Relaxed structures: Pnma BaBr2(100) on Immm Rb2PtS2(001)

2 cells of BaBr2(100) on 4 of Rb2PtS2(001), with [001] along [210]; the film is strained by +4.2% and +3.6% in the plane and −3.9% along its normal. The learned potential PET-MAD placed the film on the substrate, for up to three pairs of terminations. DFT then relaxed up to 6 Å on each side of the interface, with the rest of the substrate held and the rest of the film rigid, and the same atoms of each slab alone.

The interface (20 Ba, 40 Br, 20 Pt, 40 Rb and 40 S atoms), relaxed in r2SCAN+rVV10:
160
Lattice="7.283 7.2623 0 -7.283 7.2623 0 0 0 60.48" pbc="T T F"
Rb -1.821 3.635 7.574
Rb 1.82 3.635 7.574
Rb -1.821 10.897 7.574
Rb 1.82 10.897 7.574
S -0.005 1.522 9.235
S -3.649 5.741 9.235
S -0.008 5.741 9.235
S 3.634 5.741 9.235
Pt -5.469 7.263 9.237
Pt -1.827 7.263 9.237
Pt 1.814 7.263 9.237
Pt 5.456 7.263 9.237
S -3.646 8.785 9.235
S -0.005 8.785 9.235
S 3.637 8.785 9.235
S -0.008 13.003 9.235
Rb -1.827 3.631 11.192
Rb 1.814 3.631 11.192
Rb -1.827 10.893 11.192
Rb 1.814 10.893 11.192
Rb -7.282 7.261 12.271
Rb -3.64 7.261 12.271
Rb 0.001 7.261 12.271
Rb 3.643 7.261 12.271
S -1.821 2.104 14.17
S 1.821 2.104 14.17
Pt -3.641 3.631 14.17
Pt 0 3.631 14.17
Pt 3.641 3.631 14.17
S -1.821 5.158 14.17
S 1.821 5.158 14.17
S -1.821 9.367 14.17
S 1.821 9.367 14.17
Pt 0 10.893 14.17
S -1.821 12.42 14.17
S 1.821 12.42 14.17
Rb 0 0 16.048
Rb -3.641 7.262 16.048
Rb 0 7.262 16.048
Rb 3.641 7.262 16.048
Rb -1.821 3.631 17.189
Rb 1.821 3.631 17.189
Rb -1.821 10.893 17.189
Rb 1.821 10.893 17.189
S 0 1.527 19.066
S -3.641 5.736 19.066
S 0 5.736 19.066
S 3.641 5.736 19.066
Pt -5.462 7.262 19.066
Pt -1.821 7.262 19.066
Pt 1.821 7.262 19.066
Pt 5.462 7.262 19.066
S -3.641 8.789 19.066
S 0 8.789 19.066
S 3.641 8.789 19.066
S 0 12.998 19.066
Rb -1.821 3.631 20.944
Rb 1.821 3.631 20.944
Rb -1.821 10.893 20.944
Rb 1.821 10.893 20.944
Rb 0 0 22.084
Rb -3.641 7.262 22.084
Rb 0 7.262 22.084
Rb 3.641 7.262 22.084
S -1.821 2.104 23.962
S 1.821 2.104 23.962
Pt -3.641 3.631 23.962
Pt 0 3.631 23.962
Pt 3.641 3.631 23.962
S -1.821 5.158 23.962
S 1.821 5.158 23.962
S -1.821 9.367 23.962
S 1.821 9.367 23.962
Pt 0 10.893 23.962
S -1.821 12.42 23.962
S 1.821 12.42 23.962
Rb 3.641 7.265 25.847
Rb -0.001 0 25.888
Rb -3.64 7.257 25.901
Rb 0.001 7.252 25.865
Rb -1.821 3.636 26.96
Rb 1.821 3.621 26.958
Rb -1.814 10.889 26.953
Rb 1.823 10.899 26.974
S 3.648 5.743 28.817
S -0.009 8.764 28.834
S -0.002 5.732 28.922
Pt -1.823 7.245 28.927
Pt 1.819 7.252 28.878
Pt 5.468 7.257 28.902
S -3.627 8.777 28.934
S 3.641 8.769 28.851
S 0.02 13.008 28.904
S 0.003 1.516 28.958
S -3.656 5.735 28.977
Pt -5.456 7.268 28.954
Rb -1.863 3.589 30.568
Rb 1.874 3.675 30.562
Rb -1.785 10.975 30.566
Rb 1.768 10.725 30.672
Br -0.201 8.959 33.027
Br 3.616 5.314 33.08
Br 3.816 9.386 33.655
Br 0.172 12.73 33.828
Ba 1.445 6.907 34.761
Ba -2.18 10.486 34.945
Ba -0.738 1.035 35.005
Ba -4.334 4.777 35.215
Br 1.53 3.335 35.524
Br -2.05 7.02 35.631
Br 4.57 6.366 36.704
Br 0.935 9.971 36.724
Br -2.038 3.343 37.139
Br -5.715 7.066 37.166
Br 0.9 6.31 37.998
Br -2.762 9.954 38.092
Ba 3.178 8.597 38.838
Ba -0.463 12.228 38.838
Ba 1.359 3.149 38.924
Ba -2.283 6.78 38.924
Br 6.354 8.135 39.668
Br 2.712 11.766 39.668
Br 3.433 5.228 40.67
Br -0.208 8.86 40.67
Br -0.873 4.542 41.05
Br -4.514 8.173 41.05
Br 3.486 8.902 42.054
Br -0.155 12.533 42.054
Ba 1.203 6.622 42.802
Ba -2.438 10.253 42.802
Ba -0.62 1.177 42.883
Ba -4.261 4.809 42.883
Br 1.667 3.456 43.631
Br -1.975 7.087 43.631
Br 4.59 6.36 44.635
Br 0.948 9.991 44.635
Br -2.032 3.413 45.014
Br -5.674 7.044 45.014
Br 0.893 6.319 46.016
Br -2.748 9.95 46.016
Ba 1.359 3.149 46.848
Ba -2.283 6.78 46.848
Ba 3.178 8.597 46.762
Ba -0.463 12.228 46.762
Br 6.352 8.135 47.678
Br 2.71 11.766 47.678
Br 3.414 5.208 48.495
Br -0.227 8.839 48.495
Br -0.897 4.534 48.936
Br -4.538 8.165 48.936
Br 3.357 8.786 50.12
Br -0.285 12.417 50.12
Ba 1.082 6.513 50.511
Ba -2.56 10.144 50.511
Ba -0.421 1.376 50.972
Ba -4.063 5.008 50.972
Br 1.952 3.744 51.816
Br -1.69 7.375 51.816
Br -1.979 3.453 52.732
Br -5.621 7.084 52.732

The strained slab of Pnma BaBr2(100) alone (20 Ba and 40 Br atoms), relaxed in r2SCAN+rVV10:
60
Lattice="7.283 7.2623 0 -7.283 7.2623 0 0 0 33.6" pbc="T T F"
Br 3.456 5.265 6.941
Br -0.188 8.894 6.938
Br 3.737 9.169 7.878
Br 0.097 12.799 7.878
Ba 1.398 6.846 8.701
Ba -2.244 10.475 8.702
Ba -0.751 1.064 9.135
Ba -4.392 4.696 9.137
Br 1.525 3.327 9.537
Br -2.118 6.961 9.538
Br 4.544 6.33 10.712
Br 0.902 9.96 10.711
Br -2.054 3.393 11.163
Br -5.696 7.024 11.163
Br 0.877 6.308 11.966
Br -2.764 9.939 11.968
Ba 3.162 8.582 12.798
Ba -0.479 12.214 12.798
Ba 1.342 3.134 12.885
Ba -2.299 6.765 12.885
Br 6.337 8.12 13.629
Br 2.696 11.752 13.629
Br 3.417 5.214 14.63
Br -0.225 8.845 14.63
Br -0.889 4.527 15.01
Br -4.531 8.158 15.01
Br 3.47 8.887 16.014
Br -0.172 12.518 16.014
Ba -0.636 1.163 16.844
Ba -4.278 4.794 16.844
Ba 1.187 6.607 16.763
Ba -2.455 10.238 16.763
Br 1.65 3.441 17.591
Br -1.991 7.072 17.591
Br 4.573 6.345 18.596
Br 0.932 9.977 18.596
Br -2.049 3.399 18.975
Br -5.69 7.03 18.975
Br 0.877 6.304 19.976
Br -2.764 9.935 19.976
Ba 3.162 8.582 20.722
Ba -0.479 12.214 20.722
Ba 1.342 3.134 20.809
Ba -2.299 6.765 20.809
Br 6.336 8.12 21.639
Br 2.694 11.751 21.639
Br 3.398 5.193 22.456
Br -0.244 8.824 22.456
Br -0.913 4.519 22.897
Br -4.554 8.15 22.897
Br 3.34 8.771 24.08
Br -0.301 12.403 24.08
Ba 1.065 6.498 24.471
Ba -2.576 10.129 24.471
Ba -0.437 1.362 24.932
Ba -4.079 4.993 24.932
Br 1.935 3.729 25.777
Br -1.706 7.361 25.777
Br -1.996 3.439 26.692
Br -5.637 7.07 26.692

The interface (20 Ba, 40 Br, 20 Pt, 40 Rb and 40 S atoms), relaxed in r2SCAN+rVV10:
160
Lattice="7.283 7.2623 0 -7.283 7.2623 0 0 0 60.48" pbc="T T F"
Rb -1.821 3.635 7.868
Rb 1.82 3.635 7.868
Rb -1.821 10.897 7.868
Rb 1.82 10.897 7.868
S -0.005 1.522 9.529
S -3.649 5.741 9.529
S -0.008 5.741 9.529
S 3.634 5.741 9.529
Pt -5.469 7.263 9.531
Pt -1.827 7.263 9.531
Pt 1.814 7.263 9.531
Pt 5.456 7.263 9.531
S -3.646 8.785 9.529
S -0.005 8.785 9.529
S 3.637 8.785 9.529
S -0.008 13.003 9.529
Rb -1.827 3.631 11.486
Rb 1.814 3.631 11.486
Rb -1.827 10.893 11.486
Rb 1.814 10.893 11.486
Rb -7.282 7.261 12.565
Rb -3.64 7.261 12.565
Rb 0.001 7.261 12.565
Rb 3.643 7.261 12.565
S -1.821 2.104 14.464
S 1.821 2.104 14.464
Pt -3.641 3.631 14.464
Pt 0 3.631 14.464
Pt 3.641 3.631 14.464
S -1.821 5.158 14.464
S 1.821 5.158 14.464
S -1.821 9.367 14.464
S 1.821 9.367 14.464
Pt 0 10.893 14.464
S -1.821 12.42 14.464
S 1.821 12.42 14.464
Rb 0 0 16.342
Rb -3.641 7.262 16.342
Rb 0 7.262 16.342
Rb 3.641 7.262 16.342
Rb -1.821 3.631 17.482
Rb 1.821 3.631 17.482
Rb -1.821 10.893 17.482
Rb 1.821 10.893 17.482
S 0 1.527 19.36
S -3.641 5.736 19.36
S 0 5.736 19.36
S 3.641 5.736 19.36
Pt -5.462 7.262 19.36
Pt -1.821 7.262 19.36
Pt 1.821 7.262 19.36
Pt 5.462 7.262 19.36
S -3.641 8.789 19.36
S 0 8.789 19.36
S 3.641 8.789 19.36
S 0 12.998 19.36
Rb -1.821 3.631 21.238
Rb 1.821 3.631 21.238
Rb -1.821 10.893 21.238
Rb 1.821 10.893 21.238
Rb 0 0 22.378
Rb -3.641 7.262 22.378
Rb 0 7.262 22.378
Rb 3.641 7.262 22.378
S -1.821 2.104 24.256
S 1.821 2.104 24.256
Pt -3.641 3.631 24.256
Pt 0 3.631 24.256
Pt 3.641 3.631 24.256
S -1.821 5.158 24.256
S 1.821 5.158 24.256
S -1.821 9.367 24.256
S 1.821 9.367 24.256
Pt 0 10.893 24.256
S -1.821 12.42 24.256
S 1.821 12.42 24.256
Rb -0.001 7.244 26.172
Rb -3.642 7.258 26.19
Rb 3.64 7.26 26.185
Rb -0.003 14.513 26.194
Rb 1.82 10.884 27.247
Rb -1.822 3.63 27.27
Rb 1.817 3.618 27.254
Rb -1.828 10.884 27.263
S -0.014 8.76 29.14
S -0.016 1.496 29.211
S -3.655 5.713 29.215
S -0.001 5.73 29.228
S 3.633 5.721 29.195
Pt -5.471 7.239 29.242
Pt -1.829 7.234 29.214
Pt 1.817 7.247 29.214
S -3.645 8.749 29.23
S 3.646 8.758 29.235
Pt 5.456 7.235 29.255
S -0.005 12.985 29.26
Rb 1.808 3.581 30.818
Rb 1.783 10.796 30.833
Rb -1.819 3.651 30.923
Rb -1.833 10.858 30.892
Br 3.356 4.887 33.545
Br -0.28 8.874 33.496
Br -3.092 5.676 33.811
Br 0.352 2.331 33.86
Ba 0.161 5.582 34.794
Ba 5.522 7.238 34.85
Ba -3.439 9.067 34.805
Ba 1.95 10.941 35.152
Br 2.487 7.819 35.741
Br -1.15 11.496 35.805
Br -5.571 6.983 36.591
Br -2.018 3.416 36.713
Br 2.283 3.996 37.094
Br -1.333 7.659 37.084
Br 5.283 7.002 38.105
Br 1.624 10.605 38.26
Ba 0.275 1.998 38.873
Ba -3.367 5.629 38.873
Ba 2.097 7.442 38.96
Ba -1.545 11.074 38.96
Br -0.191 5.167 39.704
Br -3.833 8.798 39.704
Br 4.171 9.522 40.705
Br 0.529 13.153 40.705
Br 3.506 5.205 41.085
Br -0.135 8.836 41.085
Br 0.583 2.302 42.089
Br -3.059 5.933 42.089
Ba 5.583 7.284 42.838
Ba 1.941 10.916 42.838
Ba 0.118 5.471 42.919
Ba -3.523 9.102 42.919
Br 2.404 7.749 43.666
Br -1.237 11.381 43.666
Br -1.955 3.392 44.671
Br -5.597 7.023 44.671
Br 2.347 4.076 45.05
Br -1.295 7.707 45.05
Br 5.273 6.981 46.051
Br 1.631 10.612 46.051
Ba 0.275 1.998 46.797
Ba -3.367 5.629 46.797
Ba 2.097 7.442 46.884
Ba -1.545 11.074 46.884
Br -0.187 5.178 47.567
Br -3.828 8.809 47.567
Br 4.117 9.47 48.659
Br 0.476 13.101 48.659
Br 3.477 5.191 49.14
Br -0.164 8.822 49.14
Br 0.688 2.429 50.006
Br -2.954 6.061 50.006
Ba 0.12 5.504 50.712
Ba -3.521 9.135 50.712
Ba 5.642 7.363 51.009
Ba 2 10.994 51.009
Br 2.301 7.663 51.938
Br -1.34 11.294 51.938
Br -2.131 3.243 52.259
Br -5.773 6.875 52.259

The strained slab of Pnma BaBr2(100) alone (20 Ba and 40 Br atoms), relaxed in r2SCAN+rVV10:
60
Lattice="7.283 7.2623 0 -7.283 7.2623 0 0 0 32" pbc="T T F"
Br 3.342 5.05 6.627
Br -0.3 8.681 6.627
Br 0.48 2.192 7.004
Br -3.161 5.823 7.004
Ba 0.197 5.544 7.884
Ba -3.445 9.175 7.884
Ba 5.58 7.294 8.168
Ba 1.938 10.925 8.168
Br 2.514 7.859 8.882
Br -1.128 11.49 8.882
Br -1.975 3.368 9.764
Br -5.617 7 9.764
Br 2.318 4.028 10.228
Br -1.323 7.659 10.228
Br 5.281 6.977 11.319
Br 1.64 10.608 11.319
Ba 0.282 1.986 11.997
Ba -3.359 5.617 11.997
Ba 2.104 7.431 12.083
Ba -1.538 11.062 12.083
Br -0.184 5.155 12.827
Br -3.826 8.786 12.827
Br 4.178 9.511 13.829
Br 0.537 13.142 13.829
Br 3.514 5.193 14.209
Br -0.128 8.824 14.209
Br 0.59 2.291 15.212
Br -3.052 5.922 15.212
Ba 0.125 5.46 16.042
Ba 5.59 7.273 15.961
Ba -3.516 9.091 16.042
Ba 1.948 10.904 15.961
Br 2.412 7.738 16.79
Br -1.23 11.369 16.79
Br -1.948 3.38 17.794
Br -5.59 7.011 17.794
Br 2.354 4.065 18.173
Br -1.287 7.696 18.173
Br 5.28 6.97 19.174
Br 1.639 10.601 19.174
Ba 0.282 1.986 19.921
Ba -3.359 5.617 19.921
Ba 2.104 7.431 20.007
Ba -1.538 11.062 20.007
Br -0.18 5.167 20.69
Br -3.821 8.798 20.69
Br 4.125 9.458 21.782
Br 0.483 13.089 21.782
Br 3.484 5.18 22.263
Br -0.157 8.811 22.263
Br 0.695 2.418 23.13
Br -2.946 6.049 23.13
Ba 0.127 5.492 23.835
Ba -3.514 9.123 23.835
Ba 5.649 7.351 24.132
Ba 2.007 10.982 24.132
Br 2.308 7.651 25.061
Br -1.333 11.283 25.061
Br -2.124 3.232 25.382
Br -5.765 6.863 25.382
